Relaxed structures: P63/m Si3N4(10-10) on P-3m1 Ge2Sb2Te5(0001)

3 cells of Si3N4(10-10) on 4 of Ge2Sb2Te5(0001), with [1-210] along [1-100]; the film is strained by −2.5% and −3.3% in the plane and +2.2% along its normal. The learned potential PET-MAD placed the film on the substrate, for up to three pairs of terminations. DFT then relaxed up to 6 Å on each side of the interface, with the rest of the substrate held and the rest of the film rigid, and the same atoms of each slab alone.

The strained slab of P63/m Si3N4(10-10) alone (72 N and 54 Si atoms), relaxed in r2SCAN+rVV10:
126
Lattice="0 7.3495 0 -8.4865 0 0 0 0 32" pbc="T T F"
N -7.074 0.791 6.867
N -4.245 0.791 6.867
N -1.416 0.791 6.867
N -7.074 5.377 7.016
N -4.245 5.377 7.016
N -1.416 5.377 7.016
Si -5.659 1.439 7.446
Si -2.83 1.439 7.446
Si -0.002 1.439 7.446
N -5.659 3.044 7.784
N -2.83 3.044 7.784
N -0.002 3.044 7.784
Si -7.074 4.035 7.923
Si -4.245 4.035 7.923
Si -1.416 4.035 7.923
Si -7.074 6.7 7.912
Si -4.245 6.7 7.912
Si -1.416 6.7 7.912
N -5.659 7.309 8.902
N -2.83 7.309 8.902
N -0.002 7.309 8.901
N -7.074 4.516 9.609
N -4.245 4.516 9.608
N -1.416 4.516 9.608
Si -5.659 4.589 10.529
Si -2.83 4.589 10.529
Si -0.002 4.589 10.529
Si -5.659 0.176 10.694
Si -2.83 0.176 10.694
Si -0.002 0.175 10.694
N -7.074 1.033 11.142
N -4.245 1.033 11.142
N -1.416 1.033 11.142
N -5.659 6.002 11.487
N -2.83 6.002 11.487
N -0.002 6.002 11.487
N -5.659 3.309 11.649
N -2.831 3.309 11.649
N -0.002 3.309 11.649
Si -7.074 2.493 12.087
Si -4.245 2.493 12.087
Si -1.416 2.493 12.087
Si -5.659 5.706 13.192
Si -2.83 5.706 13.192
Si -0.001 5.706 13.192
N -7.073 4.915 13.718
N -4.244 4.915 13.718
N -1.416 4.915 13.718
N -7.074 2.262 13.793
N -4.245 2.262 13.793
N -1.416 2.262 13.793
N -5.659 7.233 13.969
N -2.83 7.233 13.969
N -0.001 7.233 13.969
Si -7.073 0.691 14.465
Si -4.244 0.691 14.465
Si -1.416 0.691 14.465
Si -7.073 3.618 14.839
Si -4.244 3.618 14.839
Si -1.415 3.618 14.839
N -5.659 3.672 15.812
N -2.83 3.672 15.812
N -0.001 3.672 15.812
N -7.074 0.854 16.189
N -4.245 0.854 16.189
N -1.416 0.854 16.189
Si -5.659 0.907 17.163
Si -2.83 0.907 17.163
Si -0.002 0.907 17.163
Si -5.659 3.834 17.537
Si -2.83 3.834 17.537
Si -0.002 3.834 17.537
N -7.074 4.641 18.034
N -4.245 4.641 18.034
N -1.416 4.641 18.034
N -5.66 2.263 18.208
N -2.831 2.263 18.208
N -0.002 2.263 18.208
N -5.66 6.959 18.282
N -2.831 6.959 18.282
N -0.002 6.959 18.282
Si -7.074 6.168 18.81
Si -4.245 6.168 18.81
Si -1.416 6.168 18.81
Si -5.659 2.031 19.915
Si -2.83 2.031 19.915
Si -0.001 2.031 19.915
N -7.074 1.219 20.36
N -4.245 1.219 20.36
N -1.416 1.219 20.36
N -7.074 5.873 20.516
N -4.245 5.873 20.516
N -1.416 5.873 20.516
N -5.66 3.492 20.863
N -2.831 3.492 20.863
N -0.002 3.492 20.863
Si -7.074 4.349 21.297
Si -4.245 4.349 21.297
Si -1.417 4.349 21.297
Si -7.073 7.285 21.469
Si -4.244 7.285 21.469
Si -1.415 7.285 21.469
N -5.658 0.003 22.393
N -2.829 0.003 22.393
N -0.001 0.003 22.393
N -7.074 4.578 23.095
N -4.245 4.578 23.095
N -1.416 4.578 23.095
Si -5.66 0.529 24.059
Si -2.832 0.529 24.059
Si -0.003 0.529 24.059
Si -5.659 5.206 24.079
Si -2.83 5.206 24.079
Si -0.001 5.206 24.079
N -7.075 1.517 24.198
N -4.246 1.517 24.198
N -1.417 1.517 24.198
Si -7.075 3.134 24.506
Si -4.246 3.134 24.506
Si -1.417 3.134 24.506
N -5.664 6.534 24.981
N -2.835 6.534 24.981
N -0.006 6.534 24.981
N -5.66 3.762 25.116
N -2.832 3.762 25.116
N -0.003 3.762 25.116
